Relaxed structures from a DFT study of the Al-terminated θ-CuAl2(110) / 8.2 Si atoms per nm² / Al2-terminated θ-CuAl2(110) junction

They can include metastable forms and reference structures, such as a clean host or a free molecule. Learned potentials proposed many of the starting structures, and made any amorphous part.

The stack (Al66Cu36Si5), relaxed in r2SCAN under constraints:
107
Lattice="8.357 0 0 -4.0471 7.3117 0 0 0 39" pbc="T T F"
Al 3.536 1.273 6.5
Al -0.599 3.71 6.5
Al 3.624 6.147 6.5
Cu 1.425 0.054 7.27
Cu -0.642 1.273 7.27
Cu 5.647 2.492 7.27
Cu 3.58 3.71 7.27
Cu 1.512 4.929 7.27
Cu -0.555 6.147 7.27
Al 5.603 0.054 8.041
Al 1.469 2.492 8.041
Al -2.666 4.929 8.041
Al 0 0 9.392
Al 2.85 0.109 9.392
Al 4.222 2.437 9.392
Al -1.285 2.546 9.392
Al 0.088 4.874 9.392
Al 2.937 4.983 9.392
Al 5.603 0.054 10.744
Al 1.469 2.492 10.744
Al -2.666 4.929 10.744
Cu 1.422 0.048 11.496
Cu -0.646 1.263 11.502
Cu 5.649 2.497 11.508
Cu 3.582 3.707 11.509
Cu 1.515 4.926 11.491
Cu -0.553 6.149 11.497
Al 3.537 1.272 12.247
Al -0.594 3.716 12.218
Al 3.617 6.132 12.259
Al 6.254 1.202 13.583
Al 0.81 1.343 13.573
Al 2.169 3.678 13.62
Al 4.983 3.753 13.63
Al -1.967 6.071 13.581
Al 0.877 6.174 13.594
Al 3.522 1.274 14.946
Al -0.586 3.659 14.891
Al 3.604 6.136 14.946
Cu -0.642 1.25 15.61
Cu 1.414 0.051 15.656
Cu 5.626 2.457 15.746
Cu -0.515 6.196 15.705
Cu 3.537 3.66 15.819
Cu 1.506 4.902 15.769
Al -2.646 4.942 16.275
Al 5.647 0.064 16.46
Al 1.406 2.415 16.576
Si -0.162 4.652 17.488
Al -1.189 2.313 17.792
Al 3.013 5.205 17.824
Si 4.596 3.121 17.884
Al -1.549 7.022 17.853
Si 6.214 0.122 19.028
Si 3.931 1.258 19.146
Al -2.225 4.603 19.179
Al 1.329 1.877 19.252
Si -3.748 6.792 19.275
Al 0.841 5.218 19.653
Al 3.23 4.285 20.429
Al -1.129 2.076 20.587
Al -1.124 6.842 20.865
Cu 5.128 0.788 21.225
Cu 3.025 1.96 21.277
Cu 1.01 3.263 21.312
Cu 5.148 5.601 21.322
Cu 3.097 6.839 21.274
Cu -1.056 4.449 21.357
Al 0.86 0.798 22.117
Al 5.149 3.196 22.118
Al 1.074 5.647 22.306
Al 3.694 0.708 23.424
Al 6.538 0.809 23.413
Al -0.44 3.141 23.441
Al 2.421 3.232 23.434
Al 3.771 5.565 23.433
Al -1.747 5.691 23.458
Al 0.936 0.738 24.796
Al 5.152 3.179 24.794
Al 1.023 5.615 24.91
Cu 5.115 0.74 25.535
Cu 3.047 1.959 25.535
Cu 0.98 3.177 25.535
Cu -1.087 4.396 25.535
Cu 5.202 5.615 25.535
Cu 3.135 6.833 25.535
Al 7.226 1.959 26.305
Al 3.091 4.396 26.305
Al -1.044 6.833 26.305
Al 1.622 1.905 27.656
Al 4.472 2.013 27.656
Al 5.845 4.342 27.656
Al 0.337 4.45 27.656
Al 1.71 6.779 27.656
Al -3.797 6.888 27.656
Al 7.226 1.959 29.008
Al 3.091 4.396 29.008
Al -1.044 6.833 29.008
Cu 5.115 0.74 29.778
Cu 3.047 1.959 29.778
Cu 0.98 3.177 29.778
Cu -1.087 4.396 29.778
Cu 5.202 5.615 29.778
Cu 3.135 6.833 29.778
Al 0.936 0.74 30.549
Al 5.158 3.177 30.549
Al 1.024 5.615 30.549

The stack (Al70Cu38Si5), relaxed in r2SCAN under constraints:
113
Lattice="8.357 0 0 -4.0471 7.3117 0 0 0 39" pbc="T T F"
Al 3.536 1.273 6.5
Al -0.599 3.71 6.5
Al 3.624 6.147 6.5
Cu 1.425 0.054 7.27
Cu -0.642 1.273 7.27
Cu 5.647 2.492 7.27
Cu 3.58 3.71 7.27
Cu 1.512 4.929 7.27
Cu -0.555 6.147 7.27
Al 5.603 0.054 8.041
Al 1.469 2.492 8.041
Al -2.666 4.929 8.041
Al 0 0 9.392
Al 2.85 0.109 9.392
Al 4.222 2.437 9.392
Al -1.285 2.546 9.392
Al 0.088 4.874 9.392
Al 2.937 4.983 9.392
Al 5.603 0.054 10.744
Al 1.469 2.492 10.744
Al -2.666 4.929 10.744
Cu 1.42 0.042 11.497
Cu -0.641 1.275 11.516
Cu 5.663 2.506 11.503
Cu 3.586 3.717 11.505
Cu 1.512 4.928 11.518
Cu -0.557 6.128 11.501
Al 3.541 1.266 12.086
Al 3.627 6.146 12.222
Al -0.595 3.713 12.294
Al 6.295 1.215 13.593
Al 0.786 1.322 13.6
Al 2.155 3.654 13.611
Al 5.025 3.758 13.614
Al -1.951 6.09 13.617
Al 0.858 6.177 13.616
Al 3.519 1.266 14.659
Al 3.703 6.08 14.865
Al -0.595 3.719 14.981
Cu 1.444 0.034 15.736
Cu -0.618 1.277 15.736
Cu 3.59 3.66 15.741
Cu 5.647 2.483 15.762
Cu 1.533 4.912 15.769
Cu -0.55 6.15 15.881
Al 5.654 0.03 16.088
Al 1.496 2.468 16.364
Al -2.66 4.873 16.474
Cu 3.69 1.311 17.046
Si 3.073 5.108 17.638
Si 4.146 7.192 17.623
Al 6.558 1.92 18.021
Al 0.545 5.548 18.097
Al -1.739 6.914 18.113
Cu 4.549 3.335 18.226
Si 0.332 3.124 18.549
Al 2.58 2.046 19.175
Si -2.112 4.647 19.239
Si 2.211 7.048 19.337
Al 5.16 1.959 20.432
Al 3.831 4.431 20.399
Al -3.079 6.819 20.45
Al -0.362 1.877 20.541
Al -0.223 6.911 20.474
Al 1.1 4.305 20.586
Al -1.672 4.38 21.739
Al 2.487 1.931 21.829
Al 2.563 6.803 21.832
Cu 0.355 0.702 22.574
Cu 6.627 1.944 22.572
Cu 4.596 3.181 22.562
Cu 2.537 4.389 22.575
Cu 0.437 5.598 22.568
Cu -1.622 6.8 22.567
Al 4.526 0.73 23.33
Al 0.391 3.157 23.3
Al 4.652 5.585 23.328
Al 7.287 0.666 24.677
Al 1.794 0.776 24.669
Al 3.166 3.099 24.668
Al 6.012 3.222 24.671
Al -0.976 5.541 24.676
Al 1.872 5.658 24.674
Al 4.538 0.728 26.028
Al 0.405 3.166 26.02
Al 4.631 5.602 26.032
Cu 0.362 0.728 26.762
Cu 6.652 1.946 26.762
Cu 4.584 3.165 26.762
Cu 2.517 4.384 26.762
Cu 0.45 5.602 26.762
Cu -1.618 6.821 26.762
Al 2.473 1.946 27.533
Al -1.661 4.384 27.533
Al 2.561 6.821 27.533
Al 5.227 1.892 28.884
Al -0.28 2.001 28.884
Al 1.092 4.329 28.884
Al 3.942 4.438 28.884
Al -3.042 6.766 28.884
Al -0.193 6.875 28.884
Al 2.473 1.946 30.236
Al -1.661 4.384 30.236
Al 2.561 6.821 30.236
Cu 0.362 0.728 31.006
Cu 6.652 1.946 31.006
Cu 4.584 3.165 31.006
Cu 2.517 4.384 31.006
Cu 0.45 5.602 31.006
Cu -1.618 6.821 31.006
Al 4.541 0.728 31.776
Al 0.406 3.165 31.776
Al 4.628 5.602 31.776

The stack (Al68Cu37Si5), relaxed in r2SCAN under constraints:
110
Lattice="8.357 0 0 -4.0471 7.3117 0 0 0 39" pbc="T T F"
Al 3.536 1.273 6.5
Al -0.599 3.71 6.5
Al 3.624 6.147 6.5
Cu 1.425 0.054 7.27
Cu -0.642 1.273 7.27
Cu 5.647 2.492 7.27
Cu 3.58 3.71 7.27
Cu 1.512 4.929 7.27
Cu -0.555 6.147 7.27
Al 5.603 0.054 8.041
Al 1.469 2.492 8.041
Al -2.666 4.929 8.041
Al 0 0 9.392
Al 2.85 0.109 9.392
Al 4.222 2.437 9.392
Al -1.285 2.546 9.392
Al 0.088 4.874 9.392
Al 2.937 4.983 9.392
Al 5.603 0.054 10.744
Al 1.469 2.492 10.744
Al -2.666 4.929 10.744
Cu 1.428 0.059 11.5
Cu -0.641 1.277 11.506
Cu 5.642 2.488 11.507
Cu 3.576 3.705 11.497
Cu 1.512 4.929 11.501
Cu -0.553 6.153 11.501
Al -0.596 3.718 12.238
Al 3.619 6.148 12.225
Al 3.527 1.274 12.28
Al 6.287 1.195 13.594
Al 0.796 1.345 13.602
Al 2.156 3.683 13.614
Al 5.006 3.791 13.59
Al -1.984 6.112 13.606
Al 0.853 6.196 13.612
Al -0.578 3.727 14.938
Al 3.615 6.158 14.893
Al 3.499 1.313 14.979
Cu -0.61 1.318 15.711
Cu 5.689 2.523 15.652
Cu 3.594 3.749 15.713
Cu -0.573 6.17 15.727
Cu 1.387 0.051 15.751
Cu 1.501 4.949 15.791
Al 5.595 0.096 16.371
Al 1.48 2.523 16.518
Al -2.665 4.928 16.493
Al 4.29 2.506 17.737
Si 4.287 7.303 17.75
Al 2.787 0.128 17.813
Al 3.032 5.146 17.78
Si 0.211 5.167 17.827
Cu 6.666 1.711 17.944
Si -1.72 3.979 18.714
Si 1.98 2.392 19.033
Al -0.236 1.576 19.934
Si 1.575 4.617 19.881
Al -2.877 6.322 19.903
Al 5.357 1.445 20.057
Al 4.122 3.974 20.051
Al -0.093 6.571 20.053
Al 2.645 1.527 21.336
Al -1.537 3.987 21.276
Al 2.726 6.453 21.35
Cu 0.511 0.322 22.038
Cu 0.573 5.159 22.045
Cu 6.822 1.571 22.1
Cu 4.736 2.76 22.121
Cu 2.648 3.979 22.118
Cu -1.484 6.408 22.089
Al 4.771 5.2 22.836
Al 4.698 0.31 22.873
Al 0.558 2.75 22.867
Al 7.448 0.281 24.197
Al 1.927 0.369 24.193
Al 3.305 2.695 24.211
Al 6.162 2.83 24.217
Al -0.827 5.15 24.205
Al 2.022 5.272 24.195
Al 4.779 5.202 25.542
Al 4.691 0.325 25.563
Al 0.55 2.766 25.566
Cu 0.508 0.33 26.301
Cu 6.797 1.549 26.301
Cu 4.73 2.767 26.301
Cu 2.663 3.986 26.301
Cu 0.595 5.204 26.301
Cu -1.472 6.423 26.301
Al 2.619 1.549 27.071
Al -1.516 3.986 27.071
Al 2.707 6.423 27.071
Al 5.373 1.494 28.423
Al -0.135 1.603 28.423
Al 1.238 3.931 28.423
Al 4.088 4.04 28.423
Al -2.897 6.369 28.423
Al -0.047 6.477 28.423
Al 2.619 1.549 29.774
Al -1.516 3.986 29.774
Al 2.707 6.423 29.774
Cu 0.508 0.33 30.544
Cu 6.797 1.549 30.544
Cu 4.73 2.767 30.544
Cu 2.663 3.986 30.544
Cu 0.595 5.204 30.544
Cu -1.472 6.423 30.544
Al 4.686 0.33 31.315
Al 0.552 2.767 31.315
Al 4.774 5.204 31.315

The stack (Al70Cu38Si5), relaxed in r2SCAN under constraints:
113
Lattice="8.357 0 0 -4.0471 7.3117 0 0 0 39" pbc="T T F"
Al 3.536 1.273 6.5
Al -0.599 3.71 6.5
Al 3.624 6.147 6.5
Cu 1.425 0.054 7.27
Cu -0.642 1.273 7.27
Cu 5.647 2.492 7.27
Cu 3.58 3.71 7.27
Cu 1.512 4.929 7.27
Cu -0.555 6.147 7.27
Al 5.603 0.054 8.041
Al 1.469 2.492 8.041
Al -2.666 4.929 8.041
Al 0 0 9.392
Al 2.85 0.109 9.392
Al 4.222 2.437 9.392
Al -1.285 2.546 9.392
Al 0.088 4.874 9.392
Al 2.937 4.983 9.392
Al 5.603 0.054 10.744
Al 1.469 2.492 10.744
Al -2.666 4.929 10.744
Cu 1.426 0.054 11.517
Cu -0.644 1.252 11.51
Cu 5.634 2.48 11.505
Cu 3.578 3.707 11.522
Cu 1.528 4.939 11.517
Cu -0.548 6.166 11.506
Al -0.598 3.71 12.02
Al 3.541 1.274 12.265
Al 3.621 6.145 12.275
Al 6.287 1.212 13.609
Al 0.798 1.316 13.607
Al 2.192 3.673 13.644
Al 4.999 3.754 13.618
Al -1.974 6.095 13.608
Al 0.885 6.18 13.629
Al -0.572 3.705 14.574
Al 3.635 1.196 14.936
Al 3.581 6.174 14.944
Cu -0.644 1.276 15.747
Cu 1.443 0.044 15.751
Cu 5.702 2.509 15.76
Cu 3.613 3.692 15.831
Cu -0.51 6.08 15.751
Cu 1.557 4.909 15.888
Al 1.564 2.42 16.184
Al -2.651 4.954 16.201
Al 5.61 0.06 16.566
Si -0.518 3.648 17.064
Si 4.222 2.211 17.697
Al 2.919 0.027 17.826
Al 0.305 0.749 17.992
Si 2.615 4.26 18.12
Cu 6.53 1.965 18.214
Cu 0.545 5.542 18.206
Si 4.624 5.576 18.417
Si 2.146 2.119 19.205
Al -1.596 4.399 19.206
Al 2.371 6.937 19.195
Al 5.193 1.924 20.369
Al -0.357 2.004 20.385
Al 1.106 4.325 20.42
Al -0.136 6.804 20.411
Al -2.909 6.908 20.404
Al 3.972 4.472 20.562
Al 2.533 1.935 21.721
Al -1.609 4.358 21.829
Al 2.59 6.803 21.812
Cu 0.406 0.736 22.49
Cu 6.683 1.919 22.53
Cu 4.622 3.128 22.513
Cu 2.533 4.345 22.54
Cu 0.487 5.581 22.547
Cu -1.567 6.823 22.501
Al 4.583 0.704 23.301
Al 0.439 3.137 23.298
Al 4.667 5.6 23.271
Al 7.332 0.653 24.621
Al 1.822 0.762 24.624
Al 3.196 3.081 24.636
Al 6.052 3.196 24.63
Al -0.943 5.526 24.627
Al 1.913 5.644 24.636
Al 4.576 0.706 25.999
Al 0.44 3.143 25.994
Al 4.663 5.58 25.971
Cu 0.398 0.705 26.72
Cu 6.688 1.924 26.72
Cu 4.62 3.142 26.72
Cu 2.553 4.361 26.72
Cu 0.486 5.58 26.72
Cu -1.582 6.798 26.72
Al 2.509 1.924 27.491
Al -1.626 4.361 27.491
Al 2.597 6.798 27.491
Al 5.263 1.869 28.842
Al -0.244 1.978 28.842
Al 1.128 4.307 28.842
Al 3.978 4.415 28.842
Al -3.007 6.744 28.842
Al -0.157 6.853 28.842
Al 2.509 1.924 30.194
Al -1.626 4.361 30.194
Al 2.597 6.798 30.194
Cu 0.398 0.705 30.964
Cu 6.688 1.924 30.964
Cu 4.62 3.142 30.964
Cu 2.553 4.361 30.964
Cu 0.486 5.58 30.964
Cu -1.582 6.798 30.964
Al 4.577 0.705 31.735
Al 0.442 3.142 31.735
Al 4.664 5.58 31.735

The stack (Al70Cu38Si5), relaxed in r2SCAN under constraints:
113
Lattice="8.357 0 0 -4.0471 7.3117 0 0 0 39" pbc="T T F"
Al 3.536 1.273 6.5
Al -0.599 3.71 6.5
Al 3.624 6.147 6.5
Cu 1.425 0.054 7.27
Cu -0.642 1.273 7.27
Cu 5.647 2.492 7.27
Cu 3.58 3.71 7.27
Cu 1.512 4.929 7.27
Cu -0.555 6.147 7.27
Al 5.603 0.054 8.041
Al 1.469 2.492 8.041
Al -2.666 4.929 8.041
Al 0 0 9.392
Al 2.85 0.109 9.392
Al 4.222 2.437 9.392
Al -1.285 2.546 9.392
Al 0.088 4.874 9.392
Al 2.937 4.983 9.392
Al 5.603 0.054 10.744
Al 1.469 2.492 10.744
Al -2.666 4.929 10.744
Cu 1.427 0.055 11.487
Cu -0.645 1.276 11.502
Cu 5.647 2.494 11.507
Cu 3.58 3.704 11.503
Cu 1.51 4.927 11.507
Cu -0.552 6.146 11.497
Al 3.539 1.266 12.225
Al 3.623 6.147 12.193
Al -0.601 3.714 12.261
Al 6.283 1.216 13.592
Al 0.792 1.334 13.57
Al 2.158 3.659 13.603
Al 5.023 3.749 13.614
Al -1.959 6.077 13.581
Al 0.858 6.189 13.608
Al 3.689 6.091 14.833
Al 3.542 1.271 14.884
Al -0.578 3.697 14.944
Cu 1.457 0.031 15.663
Cu -0.623 1.263 15.683
Cu 3.607 3.68 15.722
Cu 5.654 2.488 15.795
Cu 1.549 4.917 15.768
Cu -0.549 6.107 15.802
Al 5.636 0.049 16.122
Al 1.52 2.445 16.288
Al -2.638 4.896 16.44
Si 4.224 7.172 17.53
Si 3.12 5.075 17.632
Al 6.794 2.003 17.983
Al -1.656 7.087 17.984
Al 0.57 5.592 18.073
Cu 4.697 3.385 18.218
Cu 4.633 0.812 18.358
Si 0.521 3.182 18.529
Al 2.707 2.147 19.219
Si -1.981 4.806 19.222
Si 2.498 6.977 19.309
Al 3.973 4.524 20.412
Al -2.962 6.948 20.425
Al 5.312 2.064 20.461
Al -0.139 6.976 20.504
Al -0.252 2.01 20.555
Al 1.205 4.455 20.561
Al -1.572 4.485 21.733
Al 2.577 2.033 21.846
Al 2.647 6.917 21.843
Cu 0.443 0.799 22.58
Cu 6.724 2.046 22.583
Cu 4.693 3.284 22.566
Cu 2.632 4.497 22.568
Cu 0.532 5.7 22.586
Cu -1.533 6.9 22.574
Al 4.612 0.836 23.342
Al 0.493 3.258 23.297
Al 4.743 5.687 23.329
Al 7.382 0.762 24.682
Al 1.887 0.879 24.673
Al 3.26 3.2 24.666
Al 6.103 3.321 24.677
Al -0.885 5.642 24.682
Al 1.968 5.756 24.68
Al 4.63 0.827 26.037
Al 0.503 3.261 26.024
Al 4.725 5.699 26.035
Cu 0.456 0.825 26.766
Cu 6.746 2.043 26.766
Cu 4.678 3.262 26.766
Cu 2.611 4.481 26.766
Cu 0.544 5.699 26.766
Cu -1.524 6.918 26.766
Al 2.567 2.043 27.537
Al -1.567 4.481 27.537
Al 2.655 6.918 27.537
Al 5.321 1.989 28.888
Al -0.186 2.098 28.888
Al 1.186 4.426 28.888
Al 4.036 4.535 28.888
Al -2.948 6.864 28.888
Al -0.099 6.972 28.888
Al 2.567 2.043 30.24
Al -1.567 4.481 30.24
Al 2.655 6.918 30.24
Cu 0.456 0.825 31.01
Cu 6.746 2.043 31.01
Cu 4.678 3.262 31.01
Cu 2.611 4.481 31.01
Cu 0.544 5.699 31.01
Cu -1.524 6.918 31.01
Al 4.635 0.825 31.78
Al 0.5 3.262 31.78
Al 4.722 5.699 31.78

The stack (Al68Cu37Si5), relaxed in r2SCAN under constraints:
110
Lattice="8.357 0 0 -4.0471 7.3117 0 0 0 39" pbc="T T F"
Al 3.536 1.273 6.5
Al -0.599 3.71 6.5
Al 3.624 6.147 6.5
Cu 1.425 0.054 7.27
Cu -0.642 1.273 7.27
Cu 5.647 2.492 7.27
Cu 3.58 3.71 7.27
Cu 1.512 4.929 7.27
Cu -0.555 6.147 7.27
Al 5.603 0.054 8.041
Al 1.469 2.492 8.041
Al -2.666 4.929 8.041
Al 0 0 9.392
Al 2.85 0.109 9.392
Al 4.222 2.437 9.392
Al -1.285 2.546 9.392
Al 0.088 4.874 9.392
Al 2.937 4.983 9.392
Al 5.603 0.054 10.744
Al 1.469 2.492 10.744
Al -2.666 4.929 10.744
Cu 1.428 0.057 11.498
Cu -0.644 1.269 11.5
Cu 5.651 2.492 11.496
Cu 3.582 3.708 11.504
Cu 1.51 4.92 11.505
Cu -0.547 6.153 11.493
Al 3.616 6.143 12.234
Al 3.539 1.288 12.259
Al -0.6 3.711 12.26
Al 6.284 1.226 13.608
Al 0.779 1.352 13.577
Al 2.179 3.674 13.631
Al 4.994 3.74 13.621
Al -1.966 6.045 13.565
Al 0.889 6.184 13.6
Al 3.547 1.304 14.946
Al 3.615 6.151 14.926
Al -0.599 3.718 14.972
Cu 1.438 0.01 15.584
Cu -0.629 1.281 15.71
Cu 5.672 2.521 15.749
Cu -0.531 6.178 15.675
Cu 3.612 3.784 15.802
Cu 1.494 4.895 15.8
Al 5.587 0.053 16.383
Al 1.5 2.416 16.387
Al -2.569 4.984 16.589
Al 0.408 0.216 17.741
Al 4.301 2.561 17.83
Al 0.01 5.458 17.942
Cu 6.587 1.595 18.033
Si 2.512 4.477 17.964
Si 2.074 1.78 18.915
Si -1.777 3.868 18.855
Si 2.617 6.69 18.899
Al -2.837 6.499 20.047
Al -0.336 1.702 20.085
Al 1.052 4.024 20.075
Al 4.082 4.169 20.1
Al 5.166 1.477 20.161
Si -0.162 6.618 20.203
Al 2.507 1.656 21.427
Al -1.641 4.053 21.411
Al 2.627 6.518 21.401
Cu 2.556 4.1 22.148
Cu 0.487 5.311 22.147
Cu 0.412 0.436 22.169
Cu 6.679 1.624 22.206
Cu 4.606 2.843 22.19
Cu -1.571 6.513 22.199
Al 0.445 2.868 22.917
Al 4.674 5.298 22.906
Al 4.588 0.42 22.982
Al 7.349 0.357 24.293
Al 1.842 0.488 24.295
Al 3.2 2.822 24.289
Al 6.056 2.919 24.293
Al -0.921 5.237 24.294
Al 1.917 5.355 24.28
Al 0.459 2.867 25.627
Al 4.689 5.295 25.625
Al 4.596 0.422 25.673
Cu 0.417 0.426 26.384
Cu 6.706 1.645 26.384
Cu 4.639 2.863 26.384
Cu 2.571 4.082 26.384
Cu 0.504 5.301 26.384
Cu -1.563 6.519 26.384
Al 2.528 1.645 27.155
Al -1.607 4.082 27.155
Al 2.615 6.519 27.155
Al 5.281 1.59 28.506
Al -0.226 1.699 28.506
Al 1.147 4.028 28.506
Al 3.996 4.136 28.506
Al -2.988 6.465 28.506
Al -0.138 6.574 28.506
Al 2.528 1.645 29.858
Al -1.607 4.082 29.858
Al 2.615 6.519 29.858
Cu 0.417 0.426 30.628
Cu 6.706 1.645 30.628
Cu 4.639 2.863 30.628
Cu 2.571 4.082 30.628
Cu 0.504 5.301 30.628
Cu -1.563 6.519 30.628
Al 4.595 0.426 31.399
Al 0.46 2.863 31.399
Al 4.683 5.301 31.399

The stack (Al68Cu37Si5), relaxed in r2SCAN under constraints:
110
Lattice="8.357 0 0 -4.0471 7.3117 0 0 0 39" pbc="T T F"
Al 3.536 1.273 6.5
Al -0.599 3.71 6.5
Al 3.624 6.147 6.5
Cu 1.425 0.054 7.27
Cu -0.642 1.273 7.27
Cu 5.647 2.492 7.27
Cu 3.58 3.71 7.27
Cu 1.512 4.929 7.27
Cu -0.555 6.147 7.27
Al 5.603 0.054 8.041
Al 1.469 2.492 8.041
Al -2.666 4.929 8.041
Al 0 0 9.392
Al 2.85 0.109 9.392
Al 4.222 2.437 9.392
Al -1.285 2.546 9.392
Al 0.088 4.874 9.392
Al 2.937 4.983 9.392
Al 5.603 0.054 10.744
Al 1.469 2.492 10.744
Al -2.666 4.929 10.744
Cu 1.43 0.056 11.498
Cu -0.643 1.27 11.506
Cu 5.647 2.485 11.499
Cu 3.583 3.708 11.493
Cu 1.512 4.927 11.507
Cu -0.552 6.151 11.506
Al -0.602 3.71 12.225
Al 3.621 6.148 12.225
Al 3.536 1.281 12.268
Al 6.289 1.218 13.61
Al 0.794 1.316 13.607
Al 2.164 3.636 13.595
Al 4.997 3.756 13.595
Al -1.971 6.075 13.601
Al 0.877 6.187 13.612
Al -0.588 3.69 14.905
Al 3.628 6.157 14.885
Al 3.537 1.264 14.953
Cu 1.446 0.031 15.711
Cu 5.651 2.493 15.732
Cu 3.581 3.743 15.739
Cu 1.488 4.842 15.748
Cu -0.522 6.144 15.734
Cu -0.613 1.294 15.752
Al 5.63 0.018 16.331
Al -2.672 4.933 16.354
Al 1.51 2.429 16.496
Al 4.254 2.693 17.83
Si 2.926 5.066 17.789
Al 4.278 7.205 17.78
Si 6.759 1.935 17.896
Si 0.438 5.286 17.882
Cu -1.622 6.557 17.992
Si 2.216 1.532 18.811
Si -1.632 4.198 18.766
Al -0.127 1.675 20.043
Al 1.265 4.037 19.96
Al -0.04 6.679 20.028
Al 5.353 1.578 20.082
Al 4.108 4.207 20.057
Al -2.889 6.489 20.141
Al 2.647 1.661 21.34
Al -1.489 4.103 21.296
Al 2.732 6.558 21.38
Cu 6.817 1.682 22.128
Cu 4.747 2.89 22.135
Cu 2.666 4.101 22.092
Cu 0.611 5.329 22.089
Cu 0.537 0.465 22.186
Cu -1.444 6.535 22.156
Al 4.699 0.454 22.919
Al 0.571 2.902 22.855
Al 4.798 5.315 22.883
Al 7.452 0.372 24.244
Al 3.334 2.836 24.237
Al 6.182 2.939 24.249
Al -0.8 5.252 24.239
Al 2.04 5.365 24.226
Al 1.975 0.5 24.262
Al 4.716 0.428 25.607
Al 0.584 2.867 25.577
Al 4.806 5.298 25.584
Cu 0.537 0.429 26.339
Cu 6.827 1.648 26.339
Cu 4.759 2.867 26.339
Cu 2.692 4.085 26.339
Cu 0.624 5.304 26.339
Cu -1.443 6.523 26.339
Al 2.648 1.648 27.109
Al -1.487 4.085 27.109
Al 2.736 6.523 27.109
Al 5.402 1.594 28.46
Al -0.106 1.702 28.46
Al 1.267 4.031 28.46
Al 4.117 4.14 28.46
Al -2.868 6.468 28.46
Al -0.018 6.577 28.46
Al 2.648 1.648 29.812
Al -1.487 4.085 29.812
Al 2.736 6.523 29.812
Cu 0.537 0.429 30.582
Cu 6.827 1.648 30.582
Cu 4.759 2.867 30.582
Cu 2.692 4.085 30.582
Cu 0.624 5.304 30.582
Cu -1.443 6.523 30.582
Al 4.715 0.429 31.353
Al 0.581 2.867 31.353
Al 4.803 5.304 31.353

The stack (Al66Cu36Si5), relaxed in r2SCAN under constraints:
107
Lattice="8.357 0 0 -4.0471 7.3117 0 0 0 39" pbc="T T F"
Al 3.536 1.273 6.5
Al -0.599 3.71 6.5
Al 3.624 6.147 6.5
Cu 1.425 0.054 7.27
Cu -0.642 1.273 7.27
Cu 5.647 2.492 7.27
Cu 3.58 3.71 7.27
Cu 1.512 4.929 7.27
Cu -0.555 6.147 7.27
Al 5.603 0.054 8.041
Al 1.469 2.492 8.041
Al -2.666 4.929 8.041
Al 0 0 9.392
Al 2.85 0.109 9.392
Al 4.222 2.437 9.392
Al -1.285 2.546 9.392
Al 0.088 4.874 9.392
Al 2.937 4.983 9.392
Al 5.603 0.054 10.744
Al 1.469 2.492 10.744
Al -2.666 4.929 10.744
Cu 1.436 0.061 11.501
Cu -0.634 1.281 11.504
Cu 5.642 2.487 11.504
Cu 3.577 3.691 11.529
Cu 1.508 4.912 11.501
Cu -0.552 6.148 11.5
Al 3.623 6.146 12.134
Al -0.608 3.719 12.208
Al 3.539 1.259 12.288
Al 6.286 1.188 13.584
Al 0.797 1.294 13.625
Al 2.162 3.646 13.649
Al 5.008 3.744 13.634
Al -1.967 6.077 13.596
Al 0.86 6.181 13.599
Al 3.584 6.105 14.736
Al -0.546 3.602 14.87
Al 3.497 1.28 14.988
Cu 7.686 1.181 15.716
Cu 5.63 2.432 15.7
Cu 1.541 4.947 15.747
Cu -0.514 6.158 15.737
Cu -2.666 7.292 15.738
Cu 3.578 3.715 15.847
Al -2.531 4.822 16.306
Al 5.523 0.11 16.608
Al 1.447 2.444 16.55
Al 3.869 6.364 17.359
Si -0.052 4.555 17.491
Al -1.313 2.371 17.836
Al -1.39 7.197 17.872
Si 4.284 3.663 18.123
Si 4.302 1.446 19.059
Al 1.672 2.19 19.221
Al -2.073 4.777 19.214
Al 2.174 7.076 19.287
Si -3.456 7.181 19.54
Si 0.831 4.984 19.615
Al -0.876 2.163 20.54
Al 3.4 4.586 20.458
Al -0.773 6.985 20.706
Cu 5.393 0.984 21.317
Cu 3.317 2.147 21.277
Cu 1.267 3.394 21.342
Cu -0.804 4.581 21.37
Cu -2.892 5.789 21.397
Cu 3.418 7.037 21.442
Al 5.411 3.373 22.132
Al 1.211 0.977 22.158
Al 1.346 5.835 22.243
Al 3.978 0.884 23.449
Al 6.842 1.011 23.493
Al -0.149 3.319 23.477
Al 2.697 3.402 23.463
Al 4.065 5.713 23.5
Al -1.427 5.859 23.494
Al 5.465 3.341 24.832
Al 1.249 0.902 24.851
Al 1.326 5.772 24.893
Cu 5.42 0.903 25.577
Cu 3.352 2.121 25.577
Cu 1.285 3.34 25.577
Cu -0.782 4.559 25.577
Cu -2.85 5.777 25.577
Cu 3.44 6.996 25.577
Al -0.826 2.121 26.347
Al 3.396 4.559 26.347
Al -0.738 6.996 26.347
Al 1.928 2.067 27.699
Al 4.777 2.176 27.699
Al -2.207 4.504 27.699
Al 0.643 4.613 27.699
Al 2.015 6.942 27.699
Al -3.492 7.05 27.699
Al -0.826 2.121 29.05
Al 3.396 4.559 29.05
Al -0.738 6.996 29.05
Cu 5.42 0.903 29.82
Cu 3.352 2.121 29.82
Cu 1.285 3.34 29.82
Cu -0.782 4.559 29.82
Cu -2.85 5.777 29.82
Cu 3.44 6.996 29.82
Al 1.241 0.903 30.591
Al 5.464 3.34 30.591
Al 1.329 5.777 30.591
